Relaxed structures: F-43m GaN(110) on P-3m1 SrMg2As2(10-11)

5 cells of GaN(110) on 2 of SrMg2As2(10-11), with [001] along [1-210]; the film is strained by +4.6% and −2.1% in the plane and +0.3% along its normal. The learned potential PET-MAD placed the film on the substrate, for up to three pairs of terminations. DFT then relaxed up to 6 Å on each side of the interface, with the rest of the substrate held and the rest of the film rigid, and the same atoms of each slab alone.

The interface (24 As, 60 Ga, 24 Mg, 60 N and 12 Sr atoms), relaxed in r2SCAN+rVV10:
180
Lattice="4.402 0 0 0 16.6283 0 0 0 51.2" pbc="T T F"
Mg 2.199 4.292 6.73
Mg 4.4 12.606 6.73
As 4.401 5.594 7.143
As 2.2 13.909 7.143
Sr 2.199 7.932 7.409
Sr 4.4 16.247 7.409
As 2.199 1.861 7.642
As 4.4 10.175 7.642
Mg 4.401 3.101 8.48
Mg 2.2 11.416 8.48
Mg 4.401 6.01 9.788
Mg 2.2 14.324 9.788
As 2.199 7.33 10.536
As 4.4 15.645 10.536
Sr 2.199 1.328 10.809
Sr 4.4 9.642 10.809
As 4.401 3.625 11.078
As 2.2 11.939 11.078
Mg 2.201 4.927 11.799
Mg 0 13.241 11.799
Mg 2.201 7.78 13.187
Mg 0 16.094 13.187
As 2.201 0.765 13.947
As 0 9.079 13.947
Sr 0 3.07 14.187
Sr 2.201 11.384 14.187
As 2.201 5.376 14.428
As 0 13.69 14.428
Mg 0 6.675 15.187
Mg 2.201 14.989 15.187
Mg 2.201 1.213 16.575
Mg 0 9.528 16.575
As 0 2.513 17.335
As 2.201 10.827 17.335
Sr 2.201 4.818 17.575
Sr 0 13.132 17.575
As 0 7.124 17.816
As 2.201 15.438 17.816
Mg 0 0.109 18.575
Mg 2.201 8.423 18.575
Mg 0 2.961 19.963
Mg 2.201 11.276 19.963
As 2.188 4.257 20.653
As 0.02 12.586 20.748
Sr 4.356 6.618 20.879
Sr 2.261 14.896 21.055
As 2.095 8.853 21.151
As 0.106 0.568 21.315
Mg 4.283 10.084 21.851
Mg 2.335 1.908 22.022
Mg 2.294 4.883 23.145
Mg 4.343 13.034 23.357
As 4.214 6.278 23.963
As 3.855 10.546 24.367
Sr 1.81 8.333 24.529
As 2.37 14.207 24.495
As 2.617 2.628 24.633
Sr 0.521 0.124 24.738
Mg 0.471 4.069 25.088
Mg 1.644 11.783 25.332
Ga 3.919 6.508 26.899
N 0.429 8.226 26.875
Ga 3.943 9.969 26.914
N 0.248 4.72 27
N 0.435 11.719 27.017
Ga 3.762 13.371 26.951
N 0.31 15.012 27.019
N 0.235 1.464 27.054
Ga 3.565 3.058 27.075
Ga 3.736 16.514 27.457
N 2.573 6.532 28.414
N 2.611 9.923 28.432
Ga 1.448 4.866 28.497
Ga 1.535 8.23 28.451
N 2.576 13.267 28.541
Ga 1.376 1.569 28.611
N 2.453 3.187 28.615
Ga 1.533 11.605 28.564
Ga 1.436 14.854 28.58
N 2.414 16.541 28.745
N 0.336 4.903 30.13
Ga 3.673 6.567 30.076
N 0.379 8.223 30.084
Ga 3.7 9.884 30.088
N 0.367 11.553 30.146
N 0.282 1.577 30.219
Ga 3.644 3.252 30.172
Ga 3.683 13.21 30.152
N 0.32 14.875 30.197
Ga 3.648 16.533 30.274
Ga 1.455 4.92 31.724
N 2.553 6.57 31.701
Ga 1.465 8.226 31.708
N 2.561 9.881 31.703
Ga 1.473 11.537 31.738
N 2.54 13.204 31.738
Ga 1.458 1.592 31.758
N 2.521 3.252 31.754
Ga 1.464 14.858 31.756
N 2.499 16.539 31.798
N 0.337 1.575 33.328
Ga 3.663 3.238 33.328
N 0.337 4.901 33.328
Ga 3.663 6.563 33.328
N 0.337 8.226 33.328
Ga 3.663 9.889 33.328
N 0.337 11.552 33.328
Ga 3.663 13.215 33.328
N 0.337 14.878 33.328
Ga 3.663 16.54 33.328
Ga 1.462 1.575 34.923
N 2.538 3.238 34.923
Ga 1.462 4.9 34.923
N 2.538 6.564 34.923
Ga 1.462 8.226 34.923
N 2.538 9.889 34.923
Ga 1.462 11.552 34.923
N 2.538 13.215 34.923
Ga 1.462 14.877 34.923
N 2.538 16.541 34.923
N 0.337 1.575 36.518
Ga 3.663 3.238 36.518
N 0.337 4.901 36.518
Ga 3.663 6.563 36.518
N 0.337 8.226 36.518
Ga 3.663 9.889 36.518
N 0.337 11.552 36.518
Ga 3.663 13.215 36.518
N 0.337 14.878 36.518
Ga 3.663 16.54 36.518
Ga 1.462 1.575 38.113
N 2.538 3.238 38.113
Ga 1.462 4.9 38.113
N 2.538 6.564 38.113
Ga 1.462 8.226 38.113
N 2.538 9.889 38.113
Ga 1.462 11.552 38.113
N 2.538 13.215 38.113
Ga 1.462 14.877 38.113
N 2.538 16.541 38.113
N 0.337 1.575 39.708
Ga 3.663 3.238 39.708
N 0.337 4.901 39.708
Ga 3.663 6.563 39.708
N 0.337 8.226 39.708
Ga 3.663 9.889 39.708
N 0.337 11.552 39.708
Ga 3.663 13.215 39.708
N 0.337 14.878 39.708
Ga 3.663 16.54 39.708
Ga 1.471 1.575 41.279
N 2.547 3.238 41.303
Ga 1.471 4.901 41.279
N 2.547 6.564 41.303
Ga 1.471 8.227 41.279
N 2.547 9.889 41.303
Ga 1.471 11.552 41.279
N 2.547 13.215 41.303
Ga 1.471 14.878 41.279
N 2.547 16.541 41.303
N 0.327 1.576 42.899
Ga 3.683 3.238 42.931
N 0.327 4.902 42.899
Ga 3.683 6.564 42.931
N 0.327 8.227 42.899
Ga 3.683 9.89 42.931
N 0.327 11.553 42.899
Ga 3.683 13.216 42.931
N 0.327 14.879 42.899
Ga 3.683 16.541 42.931
Ga 1.689 1.575 44.271
Ga 1.689 4.9 44.271
Ga 1.689 8.226 44.271
Ga 1.689 11.552 44.271
Ga 1.689 14.877 44.271
N 2.507 3.238 44.475
N 2.507 6.563 44.475
N 2.507 9.889 44.475
N 2.507 13.215 44.475
N 2.507 16.54 44.475

The strained slab of F-43m GaN(110) alone (60 Ga and 60 N atoms), relaxed in r2SCAN+rVV10:
120
Lattice="4.402 0 0 0 16.6283 0 0 0 30.72" pbc="T T F"
N 0.304 1.574 6.606
N 0.304 4.899 6.606
N 0.304 8.225 6.606
N 0.305 11.551 6.607
N 0.305 14.877 6.606
Ga 3.883 3.237 6.808
Ga 3.883 6.562 6.808
Ga 3.883 9.888 6.808
Ga 3.883 13.214 6.808
Ga 3.883 16.539 6.808
Ga 1.474 1.574 8.155
N 2.519 3.237 8.185
Ga 1.474 4.899 8.155
N 2.519 6.562 8.185
Ga 1.474 8.225 8.155
N 2.519 9.888 8.185
Ga 1.474 11.551 8.155
N 2.52 13.214 8.185
Ga 1.474 14.877 8.155
N 2.519 16.539 8.185
N 0.337 1.573 9.785
Ga 3.664 3.236 9.802
N 0.337 4.899 9.785
Ga 3.664 6.562 9.802
N 0.337 8.225 9.785
Ga 3.664 9.888 9.802
N 0.337 11.55 9.785
Ga 3.664 13.213 9.802
N 0.337 14.876 9.785
Ga 3.664 16.539 9.802
Ga 1.456 1.573 11.373
N 2.53 3.236 11.378
Ga 1.457 4.899 11.373
N 2.53 6.562 11.379
Ga 1.456 8.225 11.373
N 2.53 9.887 11.379
Ga 1.457 11.55 11.373
N 2.53 13.213 11.379
Ga 1.457 14.876 11.373
N 2.53 16.539 11.379
N 0.333 1.573 12.965
Ga 3.659 3.236 12.966
N 0.333 4.899 12.965
Ga 3.659 6.561 12.966
N 0.333 8.225 12.965
Ga 3.659 9.887 12.966
N 0.333 11.55 12.965
Ga 3.659 13.213 12.966
N 0.333 14.876 12.965
Ga 3.659 16.538 12.966
Ga 1.458 1.573 14.561
N 2.534 3.236 14.56
Ga 1.458 4.898 14.561
N 2.534 6.562 14.56
Ga 1.458 8.224 14.561
N 2.534 9.887 14.56
Ga 1.458 11.55 14.561
N 2.534 13.213 14.56
Ga 1.458 14.875 14.561
N 2.534 16.539 14.56
N 0.333 1.573 16.155
Ga 3.659 3.236 16.156
N 0.333 4.899 16.155
Ga 3.659 6.561 16.156
N 0.333 8.225 16.155
Ga 3.659 9.887 16.156
N 0.333 11.55 16.155
Ga 3.659 13.213 16.156
N 0.333 14.876 16.155
Ga 3.659 16.538 16.156
Ga 1.458 1.573 17.751
N 2.534 3.236 17.75
Ga 1.458 4.898 17.751
N 2.534 6.562 17.75
Ga 1.458 8.224 17.751
N 2.534 9.887 17.75
Ga 1.458 11.55 17.751
N 2.534 13.213 17.75
Ga 1.458 14.875 17.751
N 2.534 16.539 17.75
N 0.333 1.573 19.346
Ga 3.659 3.236 19.346
N 0.333 4.899 19.346
Ga 3.659 6.561 19.346
N 0.333 8.225 19.346
Ga 3.659 9.887 19.346
N 0.333 11.55 19.346
Ga 3.659 13.213 19.346
N 0.333 14.876 19.346
Ga 3.659 16.538 19.346
Ga 1.467 1.573 20.917
N 2.543 3.236 20.94
Ga 1.467 4.899 20.917
N 2.543 6.562 20.94
Ga 1.467 8.225 20.917
N 2.543 9.887 20.94
Ga 1.467 11.55 20.917
N 2.543 13.213 20.94
Ga 1.467 14.876 20.917
N 2.543 16.539 20.94
N 0.323 1.574 22.537
N 0.323 4.9 22.537
N 0.323 8.225 22.537
N 0.323 11.551 22.537
N 0.323 14.877 22.537
Ga 3.679 3.236 22.569
Ga 3.679 6.562 22.569
Ga 3.679 9.888 22.569
Ga 3.679 13.213 22.569
Ga 3.679 16.539 22.569
Ga 1.685 1.573 23.909
Ga 1.685 4.898 23.909
Ga 1.685 8.224 23.909
Ga 1.685 11.55 23.909
Ga 1.685 14.875 23.909
N 2.503 3.236 24.112
N 2.503 6.561 24.112
N 2.503 9.887 24.112
N 2.503 13.213 24.112
N 2.503 16.538 24.112
